Relaxed surfaces of Ti7N9 (C2/m)

Miller indices refer to the conventional cell with roughly a = 12.9 Å, b = 3.0 Å, c = 8.9 Å, beta = 103.3°. A slab's termination, or an adsorbate's site, needn't be the most stable one. Unless it was free, the lattice is the bulk crystal's, which may come from another functional.

A (11-3) slab (45 N and 35 Ti atoms), relaxed in r2SCAN:
80
Lattice="6.4871 0 0 2.4887 12.1166 0 0 0 23.5558" pbc="T T F"
N 7.042 4.932 7.169
N 6.965 11.684 7.185
Ti 3.803 1.43 7.537
N 3.379 3.449 7.529
Ti 6.396 6.756 7.51
N 5.597 8.729 7.546
Ti 2.454 5.251 7.614
N 4.502 6.02 7.607
N 1.929 7.224 7.64
Ti 5.267 10.798 7.649
N 1.926 0.471 7.662
N 5.742 1.972 7.675
Ti 5.382 3.988 7.715
Ti 3.692 8.199 7.672
N 3.188 10.095 7.661
Ti 8.8 12.051 7.692
N 6.383 6.818 9.432
N 3.786 1.455 9.454
Ti 2.027 0.638 9.627
Ti 3.041 3.308 9.61
N 2.551 5.332 9.572
Ti 1.789 7.265 9.635
N 3.788 8.044 9.626
Ti 5.832 8.797 9.595
N 5.096 10.735 9.619
Ti 5.789 1.95 9.7
N 5.175 3.988 9.666
Ti 4.636 5.967 9.706
Ti 2.951 10.058 9.658
N 8.901 12.053 9.654
N 1.28 2.474 9.842
N 7.713 9.201 9.827
N 3.147 3.435 11.579
N 5.692 8.808 11.585
Ti 2.369 5.288 11.744
N 4.448 5.946 11.748
Ti 5.138 10.79 11.71
Ti 8.778 12.024 11.746
N 1.837 0.541 11.789
N 5.799 1.914 11.808
Ti 1.391 2.571 11.812
Ti 5.124 3.93 11.778
N 1.923 7.319 11.767
Ti 3.958 7.952 11.81
Ti 7.598 9.187 11.846
N 3.124 9.988 11.778
N 7.1 4.425 11.977
N 7.044 11.169 11.971
N 2.481 5.386 13.713
N 5.023 10.776 13.729
Ti 5.612 1.893 13.85
Ti 1.971 0.595 13.921
N 5.072 3.872 13.889
Ti 7.206 4.551 13.946
Ti 4.458 5.91 13.856
Ti 1.734 7.222 13.929
N 3.835 7.923 13.902
N 7.64 9.241 13.937
Ti 3.297 9.918 13.898
N 2.461 11.932 13.93
N 1.209 2.528 13.984
Ti 6.904 11.18 13.961
N 3.864 1.042 14.124
N 6.461 6.405 14.102
Ti 4.865 3.872 15.84
N 1.832 0.636 15.915
N 5.745 1.84 15.949
Ti 1.306 2.609 15.941
N 4.506 5.888 15.881
N 1.834 7.389 15.894
Ti 3.935 7.925 15.864
Ti 7.469 9.179 15.906
N 3.06 9.881 15.895
Ti 2.557 11.778 15.884
Ti 3.851 1.104 16.046
N 6.869 4.411 16.026
Ti 6.444 6.43 16.019
N 7.139 11.247 16.01
N 3.206 2.928 16.386
N 5.771 8.293 16.371

A (11-4) slab (54 N and 42 Ti atoms), relaxed in r2SCAN with the first 36 atoms held:
96
Lattice="6.4871 0 0 1.807 14.2411 0 0 0 25.3406" pbc="T T F"
N 4.558 0.418 10.756
Ti 6.608 1.04 10.752
Ti 6.818 12.622 11.028
N 2.414 13.299 10.967
N 7.587 10.785 11.168
Ti 3.078 11.301 11.268
N 5.057 11.818 11.369
Ti 5.826 9.981 11.509
N 3.742 9.304 11.57
Ti 4.229 7.322 11.785
N 6.279 7.943 11.781
Ti 7.065 6.041 12.009
N 1.163 4.119 12.187
N 5.078 5.311 12.173
N 2.505 6.503 12.159
Ti 3.09 4.581 12.336
N 3.877 2.679 12.565
Ti 5.926 3.3 12.561
Ti 4.33 0.641 12.836
N 6.413 1.318 12.776
N 6.905 13.045 12.977
Ti 2.397 13.562 13.077
N 4.375 14.078 13.177
Ti 5.144 12.241 13.318
N 3.061 11.564 13.378
Ti 3.547 9.582 13.594
N 5.597 10.204 13.59
Ti 6.383 8.302 13.818
N 6.968 6.379 13.995
N 4.396 7.571 13.981
N 1.824 8.763 13.967
Ti 2.408 6.841 14.145
N 3.195 4.939 14.373
Ti 5.245 5.56 14.369
Ti 3.648 2.902 14.645
N 5.731 3.578 14.585
Ti 1.908 7.807 7.38
N 3.719 8.484 7.449
N 2.466 6.106 7.47
N 6.414 7.195 7.651
Ti 4.447 6.66 7.847
Ti 0.689 5.338 8.042
N 5.194 4.727 8.111
N 1.094 3.374 8.182
Ti 5.68 2.801 8.427
N 4.324 13.859 8.412
Ti 1.923 1.504 8.461
N 3.884 1.948 8.492
N 6.442 0.757 8.633
Ti 4.413 0.026 8.806
N 7.095 12.448 8.98
Ti 2.652 13.084 9.037
N 1.772 8.56 9.196
Ti 3.698 9.182 9.206
N 3.006 11.053 9.235
Ti 7.532 10.544 9.291
N 5.764 9.58 9.532
Ti 6.534 7.809 9.588
N 4.455 6.988 9.734
N 7.053 5.667 9.944
Ti 4.951 5.024 10.092
Ti 1.316 3.764 10.259
N 1.882 1.816 10.354
N 5.768 3.024 10.364
N 3.201 4.225 10.359
Ti 3.767 2.315 10.528
N 4.406 1.066 14.775
Ti 6.37 1.593 14.829
N 1.898 2.131 14.979
Ti 2.637 0.272 15.078
N 2.327 13.839 15.151
Ti 2.809 11.848 15.342
N 4.95 12.531 15.428
Ti 5.729 10.506 15.644
N 3.676 9.916 15.836
N 7.568 11.049 15.829
N 6.263 8.628 15.872
Ti 4.544 7.614 15.993
N 2.619 7.159 16.172
Ti 1.742 8.953 16.199
N 5.017 5.802 16.331
Ti 2.903 5.098 16.366
Ti 5.837 3.84 16.534
N 3.753 3.354 16.629
N 6.437 1.872 16.848
Ti 1.905 2.441 16.868
N 1.215 4.325 16.925
Ti 2.128 14.146 17.074
N 2.332 0.457 17.187
Ti 5.101 12.979 17.321
N 3.022 12.2 17.491
Ti 3.674 10.473 17.71
N 5.574 10.961 17.727
Ti 7.485 11.403 17.712
N 6.967 13.305 17.74
N 1.984 9.654 18.011

A (100) slab (18 N and 14 Ti atoms), relaxed in r2SCAN with the first 11 atoms held:
32
Lattice="2.974 0 0 0 9.1211 0 0 0 25.211" pbc="T T F"
Ti 0 8.978 11.487
N 1.487 1.18 11.639
N 1.487 4.708 11.606
Ti 0 6.07 11.555
N 1.487 7.504 11.701
Ti 1.487 4.314 13.51
Ti 1.487 1.389 13.676
N 0 2.909 13.673
N 0 5.95 13.676
N 0 8.991 13.678
Ti 1.487 7.586 13.842
N 1.487 1.486 7.443
N 1.487 4.493 7.448
N 1.487 7.555 7.43
Ti 0 2.984 7.514
Ti 0 6.104 7.685
Ti 0 9.011 7.675
N 0 2.988 9.431
N 0 0.163 9.514
N 0 5.819 9.52
Ti 1.487 1.541 9.732
Ti 1.487 4.45 9.692
N 1.487 4.404 15.603
N 1.487 1.562 15.653
N 1.487 7.242 15.709
Ti 0 2.922 15.896
Ti 0 5.834 15.891
Ti 1.487 1.223 17.588
Ti 1.487 7.505 17.646
N 0 2.49 17.691
N 0 6.232 17.698
N 0 8.923 17.877

A (11-2) slab (45 N and 35 Ti atoms), relaxed in r2SCAN with the first 29 atoms held:
80
Lattice="6.4871 0 0 3.1704 10.3718 0 0 0 26.8405" pbc="T T F"
N 5.106 2.486 11.212
Ti 7.189 3.141 11.391
N 2.463 4.014 11.352
Ti 4.442 4.463 11.626
N 6.42 4.912 11.9
Ti 8.182 5.785 11.861
N 3.778 6.44 12.04
N 7.729 7.789 12.317
Ti 3.292 8.372 12.53
N 5.015 9.27 12.465
Ti 6.942 9.651 12.766
N 5.759 0.021 12.868
Ti 1.26 0.762 12.969
Ti 4.911 2.041 13.205
N 3.187 1.143 13.27
N 6.96 2.624 13.418
N 4.424 3.973 13.695
N 1.782 5.501 13.835
Ti 6.507 4.628 13.874
Ti 3.76 5.95 14.109
Ti 7.5 7.272 14.344
N 5.739 6.399 14.383
N 3.096 7.927 14.524
N 7.047 9.276 14.8
N 1.163 0.386 14.948
Ti 9.097 9.86 15.013
Ti 3.09 0.767 15.25
N 5.078 1.508 15.351
Ti 7.065 2.25 15.453
N 6.277 6.473 7.302
N 2.694 5.063 7.4
Ti 4.474 5.725 7.697
Ti 8.161 6.616 7.876
N 3.773 7.453 8.025
Ti 5.78 8.228 8.057
N 7.707 8.587 8.259
Ti 3.002 9.413 8.506
N 4.905 10.025 8.468
N 3.153 2.485 8.823
N 5.824 0.951 8.876
Ti 1.426 1.571 9.018
Ti 2.455 4.188 9.202
Ti 5.1 2.721 9.276
N 7.062 3.352 9.32
N 4.439 5.015 9.535
N 8.331 6.334 9.823
N 5.699 7.802 9.944
Ti 3.924 6.898 10.116
Ti 7.583 8.142 10.292
N 3.108 8.91 10.396
Ti 5.153 9.651 10.533
Ti 5.603 0.49 10.838
N 7.034 10.036 10.803
N 1.237 1.157 10.932
Ti 4.268 3.486 15.664
N 2.492 2.66 15.784
N 6.319 4.135 15.949
N 3.718 5.46 16.148
Ti 5.821 6.12 16.328
N 7.596 6.973 16.305
Ti 3.085 7.446 16.537
Ti 6.866 8.727 16.79
N 5.098 7.888 16.864
N 8.96 9.399 16.996
N 3.16 0.363 17.364
N 6.969 1.92 17.504
Ti 5.152 1.159 17.674
Ti 2.394 2.394 17.669
N 4.392 3.041 17.782
Ti 6.424 3.847 17.889
Ti 3.519 5.071 18.046
N 5.498 5.54 18.35
N 1.831 4.08 18.365
N 3.145 6.999 18.504
Ti 5.068 7.498 18.746
N 6.964 8.382 18.806
Ti 9.102 9.019 18.92
Ti 6.288 10.025 19.19
N 4.968 0.344 19.372
N 4.453 9.233 19.503

A (113) slab (54 N and 42 Ti atoms), relaxed in r2SCAN:
96
Lattice="6.4871 0 0 0.092 12.7589 0 0 0 26.4624" pbc="T T F"
N 5.791 10.145 6.994
N 5.548 6.27 7.476
Ti 5.605 8.396 7.462
N 5.467 2.346 7.565
Ti 5.517 4.228 7.676
N 0.785 8.42 8.34
Ti 0.523 10.706 8.25
N 0.776 12.714 8.348
N 2.684 1.776 8.382
Ti 0.751 1.966 8.374
N 0.757 4.253 8.359
Ti 0.822 6.265 8.465
N 2.527 10.563 8.821
Ti 2.72 12.578 8.869
N 2.661 6.552 8.951
Ti 4.345 2.097 9.141
Ti 2.629 8.639 9.061
N 4.672 8.359 9.152
Ti 4.488 6.336 9.346
N 4.679 4.217 9.418
N 4.49 0.175 9.654
Ti 6.421 0.006 10.235
N 0.092 2.093 10.233
N 0.093 6.379 10.224
N 6.49 10.638 10.224
Ti 0.228 4.095 10.307
Ti 6.322 8.649 10.262
N 2.092 12.6 10.687
N 1.958 8.557 10.833
Ti 2.126 10.655 10.941
N 1.972 4.437 11.037
Ti 2.116 6.421 11.029
N 4.008 6.239 11.291
Ti 3.885 4.149 11.43
Ti 3.76 0.123 11.483
N 3.946 2.158 11.559
N 3.907 10.853 11.73
N 5.808 0.044 12.247
Ti 6.002 2.083 12.226
N 5.857 4.293 12.197
Ti 5.712 6.479 12.227
N 5.887 8.549 12.215
Ti 5.883 10.729 12.246
N 1.38 10.539 12.741
N 1.285 6.442 12.856
Ti 1.435 8.545 12.924
Ti 1.389 4.381 13.003
N 1.237 2.362 13.102
N 3.297 4.173 13.361
Ti 3.145 2.154 13.46
Ti 3.191 10.748 13.538
N 3.249 0.092 13.607
N 3.246 8.754 13.721
Ti 5.309 0.056 14.235
Ti 5.019 4.451 14.236
N 5.213 6.49 14.216
Ti 5.23 8.565 14.216
N 5.226 10.744 14.247
N 5.164 2.242 14.265
N 0.719 8.441 14.733
N 0.588 4.377 14.903
Ti 0.649 2.386 15.033
Ti 0.774 6.411 14.979
N 0.526 0.296 15.172
Ti 2.418 0.114 15.433
N 2.562 2.097 15.426
Ti 2.5 8.638 15.521
N 2.668 10.737 15.629
N 2.534 6.693 15.776
N 4.441 0.156 16.239
Ti 4.306 2.439 16.156
N 4.442 4.441 16.23
Ti 4.6 6.529 16.227
N 4.623 8.655 16.238
Ti 4.791 10.645 16.201
N 6.531 6.359 16.808
N 6.342 2.317 17.044
Ti 0.046 0.198 17.116
Ti 0.189 4.438 17.321
N 6.441 10.934 17.311
Ti 1.997 10.654 17.401
N 1.965 12.741 17.511
Ti 1.906 6.716 17.594
N 2.099 8.73 17.641
Ti 3.712 0.27 17.997
N 3.777 2.282 18.103
Ti 3.782 4.568 18.089
N 1.85 4.759 18.08
N 3.85 6.58 18.115
N 3.841 10.874 18.122
Ti 4.103 8.588 18.212
Ti 5.504 2.307 18.786
N 5.554 4.189 18.897
N 5.473 0.264 18.986
Ti 5.508 10.898 19.001
N 5.322 9.149 19.468

A (20-1) slab (36 N and 28 Ti atoms), relaxed in r2SCAN:
64
Lattice="5.9481 0 0 1.487 9.8855 0 0 0 26.0666" pbc="T T F"
Ti 5.947 0.166 7.656
N 2.973 3.863 7.841
N 5.95 3.917 7.884
N 1.38 1.201 8.297
N 4.567 1.205 8.298
Ti 1.5 4.796 8.693
Ti 4.45 4.796 8.685
Ti 2.973 2.309 8.937
N 1.487 8.765 8.964
Ti 5.946 2.468 9.145
N 4.462 8.723 9.159
N 2.972 6.003 9.566
N 5.952 6 9.597
Ti 3.039 9.677 10.014
Ti 5.886 9.68 10.02
N 1.5 3.547 10.176
N 4.451 3.555 10.179
Ti 4.462 7.256 10.325
Ti 1.486 7.235 10.367
N 2.974 1.095 10.723
N 5.949 1.107 10.824
N 2.946 8.216 11.305
N 5.979 8.226 11.306
Ti 2.984 4.723 11.356
Ti 5.941 4.771 11.377
Ti 1.47 2.108 11.775
Ti 4.477 2.111 11.791
N 1.488 5.942 12.067
N 4.461 5.931 12.107
N 2.974 3.251 12.582
N 5.948 3.251 12.587
Ti 2.985 7.119 13.025
Ti 5.937 7.149 13.042
N 1.487 1.132 13.48
N 4.461 1.131 13.484
N 1.486 8.325 13.999
N 4.461 8.337 13.959
Ti 2.958 2.271 14.276
Ti 5.965 2.274 14.292
Ti 2.981 9.497 14.69
Ti 5.938 9.545 14.711
N 2.943 6.042 14.761
N 5.977 6.052 14.761
N 1.487 3.275 15.242
N 4.462 3.287 15.344
Ti 1.488 7.033 15.7
Ti 4.46 7.012 15.742
N 2.984 0.827 15.888
N 5.935 0.836 15.891
Ti 3.036 4.588 16.047
Ti 5.883 4.591 16.053
N 2.97 8.268 16.469
N 5.95 8.265 16.501
Ti 1.489 1.914 16.922
N 4.46 5.545 16.908
Ti 4.462 2.073 17.13
N 1.487 5.503 17.103
Ti 1.474 9.472 17.374
Ti 4.472 9.472 17.381
N 2.868 3.178 17.769
N 6.055 3.181 17.769
N 1.486 0.466 18.182
N 4.462 0.519 18.226
Ti 1.489 4.217 18.411

A (100) slab (18 N and 14 Ti atoms), relaxed in r2SCAN:
32
Lattice="2.974 0 0 0 9.1211 0 0 0 25.2372" pbc="T T F"
N 1.487 4.731 7.447
N 1.487 2.005 7.507
Ti 0 6.249 7.519
Ti 0 3.25 7.56
N 1.487 7.458 7.568
Ti 1.487 1.517 9.321
N 0 0.132 9.529
N 0 3.206 9.516
N 0 6.197 9.498
Ti 1.487 7.777 9.465
Ti 1.487 4.798 9.744
N 1.487 1.64 11.516
N 1.487 4.44 11.606
N 1.487 7.948 11.582
Ti 0 0.117 11.719
Ti 0 3.013 11.675
Ti 1.487 7.615 13.518
N 0 3.291 13.631
Ti 1.487 4.718 13.562
N 0 6.092 13.721
N 0 8.905 13.655
Ti 0 2.934 15.493
N 1.487 1.535 15.739
N 1.487 4.526 15.722
N 1.487 7.6 15.709
Ti 0 9.076 15.772
Ti 0 6.215 15.917
N 0 0.274 17.67
Ti 1.487 1.483 17.718
Ti 1.487 4.482 17.677
N 0 5.727 17.73
N 0 3.001 17.79
